Relaxed surfaces of Sr2Nb5O9 (P4/mmm)

Miller indices refer to the conventional cell with roughly a = 4.1 Å, c = 12.0 Å. A slab's termination, or an adsorbate's site, needn't be the most stable one. Unless it was free, the lattice is the bulk crystal's, which may come from another functional.

A (001) slab with O added as an adsorbate (Nb20O37Sr8), relaxed in RPBE with the first 50 atoms held:
65
Lattice="8.3983 0 0 0 8.3983 0 0 0 27.6186" pbc="T T F"
O 2.1 1.636 6.656
O 6.299 1.636 6.656
O 2.1 6.763 6.656
O 6.299 6.763 6.656
Sr 0 0 6.756
Sr 4.199 0 6.756
Nb 2.1 2.143 8.422
Nb 6.299 2.143 8.422
Nb 2.1 6.255 8.422
Nb 6.299 6.255 8.422
O 2.1 4.199 8.54
O 6.299 4.199 8.54
O 0 2.047 8.574
O 4.199 2.047 8.574
O 0 6.352 8.574
O 4.199 6.352 8.574
O 2.1 0 8.798
O 6.299 0 8.798
O 2.1 2.1 10.484
O 6.299 2.1 10.484
O 2.1 6.299 10.484
O 6.299 6.299 10.484
Sr 0 0 10.582
Sr 4.199 0 10.582
Sr 0 4.199 10.582
Sr 4.199 4.199 10.582
O 2.1 0 12.476
O 6.299 0 12.476
O 0 2.1 12.476
O 4.199 2.1 12.476
O 2.1 4.199 12.476
O 6.299 4.199 12.476
O 0 6.299 12.476
O 4.199 6.299 12.476
Nb 2.1 2.1 12.617
Nb 6.299 2.1 12.617
Nb 2.1 6.299 12.617
Nb 6.299 6.299 12.617
O 0 0 14.625
Nb 2.1 0 14.625
O 4.199 0 14.625
Nb 6.299 0 14.625
Nb 0 2.1 14.625
Nb 4.199 2.1 14.625
O 0 4.199 14.625
Nb 2.1 4.199 14.625
O 4.199 4.199 14.625
Nb 6.299 4.199 14.625
Nb 0 6.299 14.625
Nb 4.199 6.299 14.625
Nb 2.1 2.039 16.666
Nb 6.299 2.013 16.656
O 6.299 4.138 16.7
Nb 2.1 6.348 16.667
O 2.1 8.396 16.741
O 4.202 2.164 16.773
O 8.396 2.164 16.773
O 2.1 4.204 16.773
O 0.007 6.241 16.776
O 4.192 6.241 16.776
O 6.299 8.365 16.777
Nb 6.299 6.371 16.865
Sr 4.315 4.287 18.407
Sr 8.282 4.287 18.407
O 6.299 5.76 18.708

A (001) slab with CO added as an adsorbate (CNb20O37Sr8), relaxed in RPBE with the first 50 atoms held:
66
Lattice="8.3983 0 0 0 8.3983 0 0 0 27.6186" pbc="T T F"
O 2.1 1.636 6.656
O 6.299 1.636 6.656
O 2.1 6.763 6.656
O 6.299 6.763 6.656
Sr 0 0 6.756
Sr 4.199 0 6.756
Nb 2.1 2.143 8.422
Nb 6.299 2.143 8.422
Nb 2.1 6.255 8.422
Nb 6.299 6.255 8.422
O 2.1 4.199 8.54
O 6.299 4.199 8.54
O 0 2.047 8.574
O 4.199 2.047 8.574
O 0 6.352 8.574
O 4.199 6.352 8.574
O 2.1 0 8.798
O 6.299 0 8.798
O 2.1 2.1 10.484
O 6.299 2.1 10.484
O 2.1 6.299 10.484
O 6.299 6.299 10.484
Sr 0 0 10.582
Sr 4.199 0 10.582
Sr 0 4.199 10.582
Sr 4.199 4.199 10.582
O 2.1 0 12.476
O 6.299 0 12.476
O 0 2.1 12.476
O 4.199 2.1 12.476
O 2.1 4.199 12.476
O 6.299 4.199 12.476
O 0 6.299 12.476
O 4.199 6.299 12.476
Nb 2.1 2.1 12.617
Nb 6.299 2.1 12.617
Nb 2.1 6.299 12.617
Nb 6.299 6.299 12.617
O 0 0 14.625
Nb 2.1 0 14.625
O 4.199 0 14.625
Nb 6.299 0 14.625
Nb 0 2.1 14.625
Nb 4.199 2.1 14.625
O 0 4.199 14.625
Nb 2.1 4.199 14.625
O 4.199 4.199 14.625
Nb 6.299 4.199 14.625
Nb 0 6.299 14.625
Nb 4.199 6.299 14.625
Nb 6.299 2.042 16.649
Nb 2.1 6.383 16.64
O 4.232 2.179 16.738
O 8.365 2.179 16.738
Nb 6.299 6.384 16.667
O 6.299 0.012 16.755
O 6.299 4.213 16.761
O 2.1 4.265 16.753
O 0 6.24 16.775
O 4.199 6.24 16.775
O 2.1 8.371 16.763
Nb 2.1 2.035 16.993
Sr 0.021 4.153 18.348
Sr 4.178 4.153 18.348
C 2.1 2.561 18.879
O 2.1 3.378 19.855
